Relaxed surfaces of TiHfZn2Pt4 (P4/mmm)

Miller indices refer to the conventional cell with roughly a = 4.0 Å, c = 7.5 Å. A slab's termination, or an adsorbate's site, needn't be the most stable one. Unless it was free, the lattice is the bulk crystal's, which may come from another functional.

A (112) slab (5 Hf, 20 Pt, 5 Ti and 10 Zn atoms), relaxed in PBEsol:
40
Lattice="5.626 0 0 0 9.4487 0 0 0 24.1048" pbc="T T F"
Pt 1.373 1.757 7.397
Pt 4.253 1.757 7.397
Zn 0 8.854 7.37
Zn 0 4.174 7.466
Hf 2.813 4.159 7.592
Pt 1.374 6.543 7.596
Pt 4.252 6.543 7.596
Ti 2.813 8.917 7.649
Hf 0 1.421 9.652
Zn 2.813 1.51 9.655
Ti 0 6.14 9.748
Zn 2.813 6.19 9.79
Pt 1.396 8.515 9.786
Pt 4.23 8.515 9.786
Pt 1.397 3.867 9.861
Pt 4.229 3.867 9.861
Pt 1.402 6.745 12.044
Pt 4.224 6.745 12.044
Pt 1.402 2.102 12.061
Pt 4.224 2.102 12.061
Zn 0 4.424 12.052
Ti 2.813 4.424 12.052
Zn 0 9.148 12.052
Hf 2.813 9.148 12.052
Pt 1.397 4.98 14.244
Pt 4.229 4.98 14.244
Pt 1.396 0.332 14.319
Pt 4.23 0.332 14.319
Zn 2.813 2.658 14.315
Ti 0 2.708 14.357
Zn 2.813 7.337 14.45
Hf 0 7.427 14.452
Pt 1.374 2.304 16.509
Pt 4.252 2.304 16.509
Hf 2.813 4.689 16.513
Ti 2.813 9.379 16.456
Zn 0 4.674 16.639
Pt 1.373 7.091 16.708
Pt 4.253 7.091 16.708
Zn 0 9.443 16.735

A (113) slab (12 Hf, 48 Pt, 12 Ti and 24 Zn atoms), relaxed in PBEsol:
96
Lattice="5.626 0 0 0 22.7018 0 0 0 26.2876" pbc="T T F"
Pt 1.513 3.255 7.22
Pt 4.113 3.255 7.22
Zn 2.813 0.834 7.605
Zn 2.813 5.517 7.906
Ti 0 1.453 8.052
Pt 1.391 14.154 8.091
Pt 4.235 14.154 8.091
Zn 0 16.395 8.259
Hf 0 4.994 8.541
Hf 2.813 16.304 8.627
Pt 1.422 7.354 9.078
Pt 4.204 7.354 9.078
Pt 1.364 18.595 9.127
Pt 4.262 18.595 9.127
Zn 0 20.819 9.13
Zn 2.813 9.556 9.18
Ti 0 9.515 9.464
Ti 2.813 20.73 9.458
Hf 2.813 2.819 9.594
Pt 1.415 0.269 9.817
Pt 4.211 0.269 9.817
Pt 1.425 11.713 9.818
Pt 4.201 11.713 9.818
Hf 0 14.031 10.276
Zn 2.813 13.979 10.33
Zn 0 2.664 10.42
Pt 1.449 4.931 10.805
Pt 4.177 4.931 10.805
Pt 1.405 16.321 10.954
Pt 4.221 16.321 10.954
Ti 2.813 7.229 11.242
Zn 0 7.184 11.258
Ti 0 18.579 11.322
Zn 2.813 18.571 11.364
Pt 1.415 9.476 11.686
Pt 4.211 9.476 11.686
Pt 1.39 20.81 11.708
Pt 4.236 20.81 11.708
Zn 2.813 0.582 12.051
Zn 0 11.818 12.138
Hf 2.813 11.82 12.186
Hf 0 0.437 12.257
Pt 1.439 2.807 12.633
Pt 4.187 2.807 12.633
Pt 1.406 14.151 12.742
Pt 4.22 14.151 12.742
Ti 0 5.054 13.063
Zn 2.813 5.09 13.084
Zn 0 16.414 13.204
Ti 2.813 16.451 13.225
Pt 1.407 7.353 13.545
Pt 4.219 7.353 13.545
Pt 1.374 18.698 13.654
Pt 4.252 18.698 13.654
Hf 2.813 21.067 14.031
Hf 0 9.685 14.101
Zn 2.813 9.687 14.149
Zn 0 20.923 14.237
Pt 1.423 0.695 14.58
Pt 4.203 0.695 14.58
Pt 1.398 12.029 14.602
Pt 4.228 12.029 14.602
Zn 0 2.934 14.923
Ti 2.813 2.925 14.966
Ti 0 14.275 15.045
Zn 2.813 14.321 15.03
Pt 1.408 5.183 15.333
Pt 4.218 5.183 15.333
Pt 1.364 16.573 15.483
Pt 4.262 16.573 15.483
Zn 2.813 18.841 15.867
Zn 0 7.525 15.958
Hf 2.813 7.473 16.012
Pt 1.388 9.792 16.469
Pt 4.238 9.792 16.469
Pt 1.398 21.236 16.471
Pt 4.228 21.236 16.471
Hf 0 18.686 16.693
Ti 0 0.775 16.83
Ti 2.813 11.989 16.823
Zn 0 11.949 17.108
Zn 2.813 0.686 17.157
Pt 1.449 2.909 17.161
Pt 4.177 2.909 17.161
Pt 1.391 14.151 17.21
Pt 4.235 14.151 17.21
Hf 0 5.201 17.66
Hf 2.813 16.511 17.746
Zn 2.813 5.109 18.029
Pt 1.422 7.35 18.197
Pt 4.204 7.35 18.197
Ti 2.813 20.052 18.235
Zn 0 15.988 18.381
Zn 0 20.67 18.682
Pt 1.3 18.249 19.068
Pt 4.326 18.249 19.068

A (111) slab (8 Hf, 32 Pt, 8 Ti and 16 Zn atoms), relaxed in PBEsol:
64
Lattice="5.626 0 0 0 16.1912 0 0 0 25.5509" pbc="T T F"
Zn 2.813 2.524 7.5
Hf 0 2.528 7.614
Pt 1.425 0.389 8.245
Pt 4.201 0.389 8.245
Pt 1.388 8.246 8.255
Pt 4.238 8.246 8.255
Zn 0 6.072 8.602
Zn 2.813 10.323 8.587
Zn 2.813 14.313 8.633
Ti 2.813 6.203 8.904
Ti 0 14.364 8.922
Pt 1.406 3.965 9.393
Pt 4.22 3.965 9.393
Pt 1.411 12.259 9.504
Pt 4.215 12.259 9.504
Hf 0 9.824 9.981
Hf 2.813 1.646 10.172
Zn 0 1.58 10.256
Pt 1.387 7.327 10.818
Pt 4.239 7.327 10.818
Pt 1.417 15.49 10.866
Pt 4.209 15.49 10.866
Ti 0 5.133 11.415
Ti 2.813 13.277 11.425
Zn 2.813 5.134 11.455
Zn 0 13.282 11.512
Pt 1.405 2.959 12.128
Pt 4.221 2.959 12.128
Pt 1.408 11.054 12.066
Pt 4.218 11.054 12.066
Hf 2.813 8.782 12.603
Zn 0 8.77 12.667
Hf 0 0.567 12.948
Zn 2.813 0.58 12.884
Pt 1.408 6.39 13.423
Pt 4.218 6.39 13.423
Pt 1.405 14.486 13.485
Pt 4.221 14.486 13.485
Zn 2.813 12.258 14.039
Zn 0 4.215 14.096
Ti 2.813 4.216 14.136
Ti 0 12.263 14.126
Pt 1.426 2.022 14.733
Pt 4.2 2.022 14.733
Pt 1.396 10.05 14.684
Pt 4.23 10.05 14.684
Zn 2.813 7.769 15.295
Hf 0 7.703 15.379
Hf 2.813 15.716 15.57
Pt 1.402 13.282 16.047
Pt 4.224 13.282 16.047
Pt 1.407 5.384 16.157
Pt 4.219 5.384 16.157
Ti 0 3.146 16.647
Ti 2.813 11.176 16.629
Zn 2.813 3.277 16.949
Zn 0 11.228 16.918
Zn 0 15.217 16.964
Pt 1.425 1.104 17.296
Pt 4.201 1.104 17.296
Pt 1.388 8.96 17.306
Pt 4.238 8.96 17.306
Hf 2.813 6.821 17.937
Zn 0 6.825 18.051
